Relaxed point defects in BiOK3 (P1)

Each is one defect in a periodic cell, named by the atoms that it adds and removes. Nearby atoms may have rearranged, and its site needn't be the most stable one. Unless it was free, the lattice is the bulk crystal's, which may come from another functional.

One interstitial H atom (Bi12HK36O12, charge +1), loosely relaxed in r2SCAN:
61
Lattice="-6.3858 8.7484 -0.029 -9.1975 -4.0961 -9.093 -9.6392 -4.5985 9.2003" pbc="T T T"
Bi -9.263 -4.008 -8.925
O -14.116 4.614 -7.573
O -10.77 -4.139 -7.516
K -9.272 -2.096 -6.173
K -12.301 4.861 -5.75
K -12.575 -4.599 -5.676
K -15.471 3.064 -5.739
Bi -12.253 0.573 -5.646
K -15.257 0.119 -3.515
K -8.917 0.299 -3.505
K -12.143 -1.946 -3.091
K -18.398 -2.012 -2.897
K -5.867 -1.999 -2.874
Bi -15.25 -3.881 -2.6
Bi -9.02 -3.635 -2.551
K -18.403 2.805 -2.574
K -12.351 2.812 -2.556
Bi -9.064 4.823 -2.644
K -5.757 2.741 -2.402
O -18.793 -6.558 0.116
Bi -6.534 0.113 0.102
Bi -18.768 0.178 0.051
Bi -13.006 0.167 0.074
O -18.402 2.177 0.053
O -12.646 2.207 0.097
O -5.989 2.103 0.16
K -19.692 -4.234 0.414
K -12.764 -4.164 0.431
K -9.763 2.266 0.448
K -15.672 2.671 0.353
K -6.577 4.544 0.536
K -9.52 6.689 0.536
K -15.976 -6.482 0.619
K -15.816 -2.355 0.6
K -22.072 -1.754 0.631
K -9.666 -1.832 0.644
K -12.737 4.737 0.586
K -3.353 1.934 0.794
H -16.323 0.04 1.288
O -14.729 0.201 1.253
O -5.106 -0.528 1.454
O -20.211 0.084 1.485
O -8.072 0.194 1.486
O -11.684 -0.289 1.586
O -17.272 -0.238 1.573
K -13.058 1.944 2.871
K -6.401 1.966 2.897
K -18.617 2.06 2.88
K -18.967 -1.642 3.341
K -9.87 0.425 3.33
K -6.768 -1.53 3.35
K -12.377 -1.952 3.541
Bi -9.244 4.473 3.504
Bi -15.4 -4.237 3.638
Bi -9.316 -4.14 3.581
K -15.606 -0.431 3.702
K -12.338 4.35 5.461
K -12.342 -4.701 5.805
K -15.598 2.182 6.214
Bi -12.443 0.47 6.444
K -9.309 -1.859 6.587

One interstitial H atom (Bi12HK36O12, charge -1), loosely relaxed in r2SCAN:
61
Lattice="-6.3858 8.7484 -0.029 -9.1975 -4.0961 -9.093 -9.6392 -4.5985 9.2003" pbc="T T T"
Bi -9.254 -3.977 -9.003
O -10.751 -4.044 -7.592
O -14.155 4.562 -7.621
K -9.252 -2.045 -6.244
K -15.531 3.043 -5.849
K -12.42 -4.328 -5.656
K -12.472 4.94 -5.687
Bi -12.187 0.513 -5.643
K -15.187 0.225 -3.565
K -8.802 0.482 -3.577
K -18.372 -1.86 -2.96
K -12.044 -1.905 -3.022
K -5.639 -1.755 -2.82
Bi -9.009 4.763 -2.779
Bi -15.238 -3.727 -2.622
Bi -8.906 -3.681 -2.639
K -12.213 2.814 -2.562
K -5.506 2.55 -2.451
K -18.366 2.847 -2.532
H -4.169 0.224 -1.455
O -18.59 2.216 0.043
O -18.679 -6.532 0.057
Bi -12.702 0.091 0.13
Bi -18.97 0.189 0.086
O -12.502 2.143 0.061
O -6.199 2.208 0.119
Bi -6.421 0.156 0.153
K -6.943 4.583 0.3
K -9.637 6.997 0.322
K -19.446 -4.164 0.435
K -12.931 -4.14 0.426
K -13.03 4.583 0.444
K -15.891 -6.531 0.581
K -15.833 -1.997 0.559
K -9.46 -1.901 0.612
K -3.397 1.981 0.552
K -9.646 2.103 0.638
K -22.137 -1.842 0.652
K -15.871 2.076 0.686
O -17.532 -0.217 1.506
O -11.229 -0.175 1.543
O -14.208 -0.022 1.533
O -20.502 0.178 1.462
O -4.966 -0.16 1.589
O -7.928 0.096 1.597
K -12.723 1.949 2.9
K -6.308 2.044 2.861
K -18.827 2.05 2.854
K -19.135 -1.557 3.229
K -12.579 -1.706 3.338
K -6.436 -1.563 3.313
Bi -15.456 -4.225 3.455
K -15.88 -0.397 3.505
K -9.582 0.018 3.509
Bi -9.266 4.646 3.467
Bi -9.219 -4.132 3.553
K -12.321 4.362 5.523
K -12.245 -4.551 5.684
K -15.547 2.096 6.101
Bi -12.337 0.5 6.45
K -9.237 -1.821 6.581

One interstitial H atom (Bi12HK36O12, atomic moments summing to 0.6 μB), loosely relaxed in r2SCAN:
61
Lattice="-6.3858 8.7484 -0.029 -9.1975 -4.0961 -9.093 -9.6392 -4.5985 9.2003" pbc="T T T"
Bi -9.259 -4.014 -8.935
O -14.134 4.584 -7.565
O -10.775 -4.137 -7.535
K -9.249 -2.092 -6.198
K -12.555 -4.567 -5.677
Bi -12.268 0.551 -5.659
K -15.486 3.048 -5.737
K -12.341 4.863 -5.72
K -8.935 0.329 -3.564
K -15.305 0.083 -3.48
K -12.136 -1.953 -3.077
K -5.86 -1.988 -2.879
K -18.458 -1.948 -2.822
Bi -15.27 -3.814 -2.645
Bi -9.011 -3.642 -2.561
K -12.349 2.799 -2.554
Bi -9.064 4.814 -2.606
K -18.491 2.758 -2.544
K -5.784 2.715 -2.421
Bi -19.006 0.198 -0.053
O -18.778 -6.564 0.121
Bi -6.508 0.104 0.098
Bi -12.923 0.159 0.084
O -18.414 2.181 0.058
O -12.598 2.208 0.087
O -5.965 2.096 0.156
K -19.6 -4.201 0.416
K -12.878 -4.195 0.428
K -15.736 2.566 0.366
K -9.739 2.265 0.452
K -6.519 4.543 0.548
K -9.513 6.673 0.549
K -15.888 -6.568 0.59
K -15.922 -2.197 0.561
K -22.045 -1.732 0.618
K -12.764 4.717 0.584
K -9.643 -1.853 0.655
K -3.308 1.97 0.728
O -14.625 0.169 1.262
H -16.463 0.129 1.366
O -5.088 -0.533 1.457
O -8.042 0.181 1.482
O -11.585 -0.256 1.6
O -20.273 0.101 1.581
O -17.365 -0.123 1.713
K -18.618 2.019 2.826
K -13.009 1.94 2.875
K -6.372 1.957 2.901
K -18.969 -1.566 3.299
K -6.736 -1.55 3.352
K -9.799 0.452 3.365
K -12.357 -1.944 3.498
Bi -9.241 4.47 3.476
Bi -15.424 -4.245 3.607
Bi -9.283 -4.15 3.586
K -15.581 -0.452 3.67
K -12.294 4.36 5.562
K -12.327 -4.709 5.731
K -15.574 2.147 6.202
Bi -12.461 0.349 6.448
K -9.285 -1.863 6.587
